Relaxed crystal structures

Y2S3 (Pbcn), relaxed in r2SCAN+rVV10:
{"group": "Pbcn", "cell": {"a": 9.892, "b": 6.863, "c": 7.128}, "sites": [["Y", "8d", 0.1103, 0.7521, 0.0393], ["S", "8d", 0.8483, 0.6088, 0.1015], ["S", "4c", 0, 0.0501, 0.25]]}

Y2S3 (Pnma), relaxed in r2SCAN+rVV10:
{"group": "Pnma", "cell": {"a": 7.292, "b": 3.874, "c": 15.151}, "sites": [["Y", "4c", 0.1399, 0.25, 0.2045], ["Y", "4c", 0.2669, 0.25, 0.9574], ["S", "4c", 0.0097, 0.25, 0.3924], ["S", "4c", 0.1514, 0.25, 0.7817], ["S", "4c", 0.3768, 0.25, 0.5675]]}
